Relaxed structures from a DFT study of the step Si-H* + HfCl4 → Si-HfCl3* + HCl on Si(100)-(2×1), with one H on each dimer atom

They can include metastable forms, forms that only their symmetry keeps from distorting, and reference structures, such as a clean host or a free molecule. Many lattices were held, and may come from another functional. Learned potentials proposed many of the starting structures, and made any amorphous part.

A slab (3 Cl, 23 H, 1 Hf and 56 Si atoms), relaxed in r2SCAN+rVV10 with the first 32 atoms held:
83
Lattice="10.8715 0 0 0 10.8715 0 0 0 22" pbc="T T F"
H 0.806 0.806 4.755
H 6.239 0.804 4.75
H 1.912 1.912 4.755
H 7.35 1.914 4.75
H 3.524 3.524 4.755
H 8.957 3.522 4.75
H 4.63 4.63 4.755
H 10.068 4.632 4.75
H 0.804 6.239 4.75
H 6.242 6.242 4.755
H 7.348 7.348 4.755
H 1.914 7.35 4.75
H 3.522 8.957 4.75
H 8.959 8.959 4.755
H 4.632 10.068 4.75
H 10.066 10.066 4.755
Si 0 0 5.678
Si 5.436 0 5.678
Si 2.718 2.718 5.678
Si 8.154 2.718 5.678
Si 0 5.436 5.678
Si 5.436 5.436 5.678
Si 2.718 8.154 5.678
Si 8.154 8.154 5.678
Si 4.077 1.359 7.037
Si 9.513 1.359 7.037
Si 1.359 4.077 7.037
Si 6.795 4.077 7.037
Si 4.077 6.795 7.037
Si 9.513 6.795 7.037
Si 1.359 9.513 7.037
Si 6.795 9.513 7.037
Si 8.13 0.024 8.395
Si 5.46 2.693 8.392
Si 10.848 2.74 8.391
Si 8.177 5.411 8.392
Si 2.694 5.461 8.393
Si 0.02 8.133 8.393
Si 5.412 8.177 8.392
Si 2.745 10.847 8.391
Si 1.363 1.359 9.658
Si 4.078 4.077 9.662
Si 6.792 6.793 9.663
Si 9.511 9.514 9.671
Si 6.795 1.359 9.836
Si 9.51 4.072 9.833
Si 1.356 6.798 9.831
Si 4.081 9.514 9.835
Si 0.009 0.001 10.976
Si 2.717 2.721 10.971
Si 5.438 5.432 10.978
Si 8.145 8.155 10.98
Si 5.437 0.004 11.241
Si 8.151 2.716 11.242
Si 10.865 5.437 11.226
Si 2.717 8.157 11.23
Si 9.601 1.278 12.466
Si 3.994 1.442 12.468
Si 1.433 4.005 12.459
Si 6.714 4.153 12.482
Si 4.152 6.718 12.459
Si 9.42 6.865 12.463
Si 6.867 9.432 12.482
Si 1.289 9.598 12.475
Si 2.213 0.517 13.697
Si 0.51 2.222 13.686
Si 4.912 3.234 13.688
Si 3.215 4.938 13.679
Si 7.638 5.944 13.7
Si 5.929 7.642 13.692
Si 10.361 8.654 13.665
Si 8.655 10.376 13.712
H 2.611 0.142 15.084
H 0.121 2.621 15.07
H 5.261 2.862 15.087
H 2.835 5.318 15.071
H 8.024 5.572 15.093
H 5.523 8.013 15.078
H 10.735 8.249 15.055
Hf 8.639 10.786 16.329
Cl 7.553 1.909 16.698
Cl 10.856 0.029 16.958
Cl 7.535 8.977 17.226

A slab (3 Cl, 23 H, 1 Hf and 56 Si atoms), relaxed in rev-vdW-DF2 with the first 32 atoms held:
83
Lattice="10.8715 0 0 0 10.8715 0 0 0 22" pbc="T T F"
H 0.806 0.806 4.755
H 6.239 0.804 4.75
H 1.912 1.912 4.755
H 7.35 1.914 4.75
H 3.524 3.524 4.755
H 8.957 3.522 4.75
H 4.63 4.63 4.755
H 10.068 4.632 4.75
H 0.804 6.239 4.75
H 6.242 6.242 4.755
H 7.348 7.348 4.755
H 1.914 7.35 4.75
H 3.522 8.957 4.75
H 8.959 8.959 4.755
H 4.632 10.068 4.75
H 10.066 10.066 4.755
Si 0 0 5.678
Si 5.436 0 5.678
Si 2.718 2.718 5.678
Si 8.154 2.718 5.678
Si 0 5.436 5.678
Si 5.436 5.436 5.678
Si 2.718 8.154 5.678
Si 8.154 8.154 5.678
Si 4.077 1.359 7.037
Si 9.513 1.359 7.037
Si 1.359 4.077 7.037
Si 6.795 4.077 7.037
Si 4.077 6.795 7.037
Si 9.513 6.795 7.037
Si 1.359 9.513 7.037
Si 6.795 9.513 7.037
Si 8.131 0.023 8.406
Si 5.46 2.693 8.403
Si 10.848 2.74 8.402
Si 8.176 5.412 8.404
Si 2.694 5.46 8.404
Si 0.02 8.133 8.404
Si 5.413 8.176 8.403
Si 2.745 10.848 8.402
Si 1.362 1.359 9.681
Si 4.079 4.077 9.683
Si 6.793 6.794 9.687
Si 9.511 9.513 9.694
Si 1.356 6.798 9.849
Si 6.796 1.359 9.855
Si 9.509 4.072 9.852
Si 4.082 9.515 9.853
Si 0.009 0 11.009
Si 2.717 2.721 11.003
Si 5.439 5.431 11.011
Si 8.145 8.156 11.016
Si 5.439 0.005 11.268
Si 8.151 2.715 11.27
Si 10.865 5.437 11.252
Si 2.717 8.158 11.254
Si 9.599 1.278 12.508
Si 3.996 1.441 12.506
Si 1.43 4.008 12.496
Si 6.716 4.151 12.523
Si 4.149 6.721 12.496
Si 9.423 6.861 12.504
Si 6.868 9.436 12.527
Si 1.292 9.595 12.514
Si 2.218 0.514 13.746
Si 0.508 2.226 13.734
Si 4.912 3.233 13.738
Si 3.21 4.943 13.728
Si 5.924 7.645 13.743
Si 10.366 8.648 13.716
Si 7.641 5.941 13.753
Si 8.654 10.38 13.775
H 2.622 0.132 15.144
H 0.115 2.635 15.129
H 5.265 2.853 15.147
H 2.821 5.331 15.13
H 5.507 8.02 15.138
H 10.752 8.232 15.113
H 8.033 5.561 15.156
Hf 8.626 10.799 16.397
Cl 7.541 1.939 16.729
Cl 10.855 0.031 17.019
Cl 7.508 8.974 17.267

A slab (3 Cl, 23 H, 1 Hf and 56 Si atoms), relaxed in PBEsol with the first 32 atoms held:
83
Lattice="10.8715 0 0 0 10.8715 0 0 0 22" pbc="T T F"
H 0.806 0.806 4.755
H 6.239 0.804 4.75
H 1.912 1.912 4.755
H 7.35 1.914 4.75
H 3.524 3.524 4.755
H 8.957 3.522 4.75
H 4.63 4.63 4.755
H 10.068 4.632 4.75
H 0.804 6.239 4.75
H 6.242 6.242 4.755
H 7.348 7.348 4.755
H 1.914 7.35 4.75
H 3.522 8.957 4.75
H 8.959 8.959 4.755
H 4.632 10.068 4.75
H 10.066 10.066 4.755
Si 0 0 5.678
Si 5.436 0 5.678
Si 2.718 2.718 5.678
Si 8.154 2.718 5.678
Si 0 5.436 5.678
Si 5.436 5.436 5.678
Si 2.718 8.154 5.678
Si 8.154 8.154 5.678
Si 4.077 1.359 7.037
Si 9.513 1.359 7.037
Si 1.359 4.077 7.037
Si 6.795 4.077 7.037
Si 4.077 6.795 7.037
Si 9.513 6.795 7.037
Si 1.359 9.513 7.037
Si 6.795 9.513 7.037
Si 8.129 0.026 8.393
Si 5.461 2.692 8.391
Si 10.846 2.742 8.39
Si 8.178 5.41 8.392
Si 2.692 5.462 8.392
Si 0.021 8.132 8.392
Si 5.41 8.179 8.391
Si 2.746 10.846 8.39
Si 1.363 1.36 9.656
Si 4.078 4.078 9.658
Si 6.792 6.795 9.661
Si 9.51 9.515 9.667
Si 6.795 1.359 9.835
Si 9.511 4.073 9.832
Si 1.356 6.799 9.831
Si 4.08 9.514 9.835
Si 0.007 0.001 10.974
Si 2.717 2.721 10.971
Si 5.436 5.434 10.975
Si 8.146 8.157 10.979
Si 5.437 0.004 11.238
Si 8.151 2.717 11.236
Si 10.867 5.438 11.225
Si 2.716 8.157 11.229
Si 9.597 1.278 12.462
Si 3.995 1.442 12.464
Si 1.433 4.006 12.457
Si 6.714 4.154 12.471
Si 4.151 6.719 12.457
Si 9.423 6.867 12.46
Si 6.868 9.434 12.478
Si 1.287 9.598 12.47
Si 2.208 0.52 13.686
Si 0.511 2.217 13.675
Si 4.915 3.236 13.678
Si 3.221 4.933 13.673
Si 7.636 5.947 13.686
Si 5.935 7.64 13.684
Si 10.353 8.665 13.659
Si 8.651 10.379 13.714
H 2.595 0.145 15.092
H 0.125 2.608 15.079
H 5.28 2.86 15.09
H 2.841 5.312 15.081
H 8.019 5.572 15.094
H 5.543 8.01 15.09
H 10.731 8.263 15.064
Hf 8.642 10.766 16.334
Cl 7.532 1.864 16.724
Cl 10.85 0.027 16.97
Cl 7.55 8.953 17.22
